Relaxed structures: P4/nmm LaSF(001) on P3121 Te(10-10)

6 cells of LaSF(001) on 4 of Te(10-10), with [110] along [0001]; the film is strained by +4.3% and +4.2% in the plane and −4.8% along its normal. The learned potential PET-MAD placed the film on the substrate, for up to three pairs of terminations. DFT then relaxed up to 6 Å on each side of the interface, with the rest of the substrate held and the rest of the film rigid, and the same atoms of each slab alone.

The interface (36 F, 36 La, 36 S and 72 Te atoms), relaxed in r2SCAN+rVV10:
180
Lattice="0 5.9503 0 -17.8663 0 0 0 0 56" pbc="T T F"
Te -15.118 5.838 7.042
Te -10.651 5.838 7.042
Te -6.184 5.838 7.042
Te -1.718 5.838 7.042
Te -16.798 1.902 7.954
Te -12.331 1.902 7.954
Te -7.864 1.902 7.954
Te -3.398 1.902 7.954
Te -15.049 3.876 9.066
Te -10.583 3.876 9.066
Te -6.116 3.876 9.066
Te -1.65 3.876 9.066
Te -17.294 5.936 10.962
Te -12.827 5.936 10.962
Te -8.361 5.936 10.962
Te -3.894 5.936 10.962
Te -14.585 1.983 11.976
Te -10.118 1.983 11.976
Te -5.651 1.983 11.976
Te -1.185 1.983 11.976
Te -17.274 3.967 13.002
Te -12.807 3.967 13.002
Te -8.341 3.967 13.002
Te -3.874 3.967 13.002
Te -15.041 0 14.818
Te -10.574 0 14.818
Te -6.107 0 14.818
Te -1.641 0 14.818
Te -16.818 1.983 15.844
Te -12.351 1.983 15.844
Te -7.885 1.983 15.844
Te -3.418 1.983 15.844
Te -15.041 3.967 16.87
Te -10.574 3.967 16.87
Te -6.107 3.967 16.87
Te -1.641 3.967 16.87
Te -17.274 0 18.686
Te -12.807 0 18.686
Te -8.341 0 18.686
Te -3.874 0 18.686
Te -14.585 1.983 19.712
Te -10.118 1.983 19.712
Te -5.651 1.983 19.712
Te -1.185 1.983 19.712
Te -17.274 3.967 20.738
Te -12.807 3.967 20.738
Te -8.341 3.967 20.738
Te -3.874 3.967 20.738
Te -15.041 0 22.554
Te -10.574 0 22.554
Te -6.107 0 22.554
Te -1.641 0 22.554
Te -16.818 1.983 23.58
Te -12.351 1.983 23.58
Te -7.885 1.983 23.58
Te -3.418 1.983 23.58
Te -15.159 4.015 24.598
Te -10.653 3.98 24.578
Te -6.172 4.005 24.646
Te -1.84 4.064 24.65
Te -8.516 5.892 26.394
Te -4.408 0.348 26.812
Te -0.422 0.698 26.918
Te -14.129 0.872 27.05
Te -10.468 1.762 27.133
Te -6.444 2.199 27.508
Te -2.242 2.55 28.045
Te -12.579 4.863 28.313
Te -9.165 3.829 28.5
Te -14.771 3.046 28.583
Te -0.204 4.535 28.647
Te -5.008 4.363 28.777
S -11.848 2.533 31.04
S -8.912 5.616 31.031
S -17.831 2.474 31.102
S -5.944 2.519 31.15
S -14.98 5.492 31.108
S -3.039 5.567 31.144
La -11.958 5.51 31.81
La -14.928 2.515 31.927
La -8.973 2.533 31.914
La -2.98 2.502 31.859
La -5.964 5.516 31.939
La -0.019 5.495 31.9
F -16.401 1.037 33.424
F -13.4 1.034 33.355
F -10.447 1.036 33.378
F -7.478 1.052 33.399
F -4.494 1.06 33.423
F -1.513 1.056 33.392
F -16.413 4.001 33.417
F -13.4 4.016 33.366
F -7.495 4.04 33.378
F -4.482 4.016 33.409
F -1.518 4 33.366
F -10.436 4.052 33.358
La -11.935 2.534 34.876
La -5.973 2.539 34.887
La -0.035 2.527 34.89
La -14.913 5.498 34.879
La -8.972 5.513 34.893
La -3.001 5.503 34.878
S -14.919 2.53 35.642
S -8.964 2.53 35.642
S -3.008 2.53 35.642
S -11.941 5.506 35.642
S -5.986 5.506 35.642
S -0.03 5.506 35.642
S -11.94 2.53 37.732
S -5.985 2.53 37.732
S -0.029 2.53 37.732
S -14.918 5.505 37.732
S -8.962 5.505 37.732
S -3.007 5.505 37.732
La -14.919 2.531 38.484
La -8.964 2.531 38.484
La -3.008 2.531 38.484
La -11.942 5.506 38.484
La -5.986 5.506 38.484
La -0.031 5.506 38.484
F -16.408 1.042 39.987
F -13.431 1.044 39.99
F -10.453 1.042 39.987
F -7.476 1.044 39.99
F -4.497 1.042 39.987
F -1.52 1.044 39.99
F -16.409 4.019 39.99
F -13.431 4.017 39.987
F -10.454 4.019 39.99
F -7.475 4.017 39.987
F -4.498 4.019 39.99
F -1.52 4.017 39.987
La -11.94 2.532 41.491
La -5.984 2.532 41.491
La -0.029 2.532 41.491
La -14.917 5.508 41.491
La -8.962 5.508 41.491
La -3.006 5.508 41.491
S -14.919 2.53 42.244
S -8.964 2.53 42.244
S -3.008 2.53 42.244
S -11.941 5.506 42.244
S -5.986 5.506 42.244
S -0.03 5.506 42.244
S -11.94 2.53 44.334
S -5.985 2.53 44.334
S -0.029 2.53 44.334
S -14.918 5.505 44.334
S -8.962 5.505 44.334
S -3.007 5.505 44.334
La -14.919 2.529 45.087
La -8.964 2.529 45.087
La -3.008 2.529 45.087
La -11.941 5.504 45.087
La -5.986 5.504 45.087
La -0.031 5.504 45.087
F -16.405 1.038 46.6
F -13.431 1.039 46.601
F -10.45 1.038 46.6
F -7.475 1.039 46.601
F -4.494 1.038 46.6
F -1.52 1.039 46.601
F -16.408 4.014 46.601
F -13.428 4.014 46.6
F -10.453 4.014 46.601
F -7.472 4.014 46.6
F -4.497 4.014 46.601
F -1.517 4.014 46.6
La -11.94 2.525 48.12
La -5.984 2.525 48.12
La -0.029 2.525 48.12
La -14.917 5.5 48.12
La -8.962 5.5 48.12
La -3.006 5.5 48.12
S -14.922 2.534 48.945
S -8.967 2.534 48.945
S -3.011 2.534 48.945
S -11.944 5.509 48.945
S -5.989 5.509 48.945
S -0.034 5.509 48.945

The strained slab of P4/nmm LaSF(001) alone (36 F, 36 La and 36 S atoms), relaxed in r2SCAN+rVV10:
108
Lattice="0 5.9503 0 -17.8663 0 0 0 0 32" pbc="T T F"
S -11.988 2.515 7.077
S -6.032 2.515 7.077
S -0.077 2.515 7.077
S -14.965 5.49 7.077
S -9.01 5.49 7.077
S -3.054 5.49 7.077
La -14.965 2.514 7.899
La -9.009 2.514 7.899
La -3.054 2.514 7.899
La -11.987 5.489 7.899
La -6.032 5.489 7.899
La -0.076 5.489 7.899
F -16.454 1.026 9.399
F -13.476 1.026 9.399
F -10.499 1.026 9.399
F -7.52 1.026 9.399
F -4.543 1.026 9.399
F -1.565 1.026 9.399
F -16.453 4.002 9.399
F -13.477 4.002 9.399
F -10.498 4.002 9.399
F -7.521 4.002 9.399
F -4.543 4.002 9.399
F -1.566 4.002 9.399
La -11.987 2.514 10.886
La -6.032 2.514 10.886
La -0.076 2.514 10.886
La -14.965 5.489 10.887
La -9.009 5.489 10.886
La -3.054 5.489 10.886
S -14.966 2.514 11.651
S -9.01 2.514 11.651
S -3.055 2.514 11.651
S -11.988 5.489 11.651
S -6.032 5.489 11.651
S -0.077 5.489 11.651
S -11.987 2.514 13.741
S -6.031 2.514 13.741
S -0.076 2.514 13.741
S -14.964 5.489 13.741
S -9.009 5.489 13.741
S -3.054 5.489 13.741
La -14.966 2.514 14.493
La -9.011 2.514 14.493
La -3.055 2.514 14.493
La -11.988 5.489 14.493
La -6.033 5.489 14.493
La -0.077 5.489 14.493
F -16.455 1.025 15.996
F -13.478 1.028 15.998
F -10.499 1.025 15.996
F -7.522 1.028 15.998
F -4.544 1.025 15.996
F -1.567 1.028 15.998
F -16.456 4.003 15.998
F -13.477 4 15.996
F -10.5 4.003 15.998
F -7.522 4 15.996
F -4.545 4.003 15.998
F -1.566 4 15.996
La -11.986 2.516 17.5
La -6.031 2.516 17.5
La -0.075 2.516 17.5
La -14.964 5.491 17.5
La -9.008 5.491 17.5
La -3.053 5.491 17.5
S -14.966 2.514 18.253
S -9.01 2.514 18.253
S -3.055 2.514 18.253
S -11.988 5.489 18.253
S -6.032 5.489 18.253
S -0.077 5.489 18.253
S -11.987 2.514 20.343
S -6.031 2.514 20.343
S -0.076 2.514 20.343
S -14.964 5.489 20.343
S -9.009 5.489 20.343
S -3.054 5.489 20.343
La -14.966 2.512 21.096
La -9.01 2.512 21.096
La -3.055 2.512 21.096
La -11.988 5.488 21.096
La -6.033 5.488 21.096
La -0.077 5.488 21.096
F -16.452 1.022 22.609
F -13.477 1.022 22.609
F -10.496 1.022 22.609
F -7.522 1.022 22.609
F -4.541 1.022 22.609
F -1.566 1.022 22.609
F -16.455 3.997 22.609
F -13.474 3.997 22.609
F -10.499 3.997 22.609
F -7.519 3.997 22.609
F -4.544 3.997 22.609
F -1.563 3.997 22.609
La -11.986 2.508 24.129
La -6.031 2.508 24.129
La -0.075 2.508 24.129
La -14.964 5.483 24.129
La -9.008 5.483 24.129
La -3.053 5.483 24.129
S -14.969 2.517 24.953
S -9.013 2.517 24.953
S -3.058 2.517 24.953
S -11.991 5.492 24.953
S -6.036 5.492 24.953
S -0.08 5.492 24.953
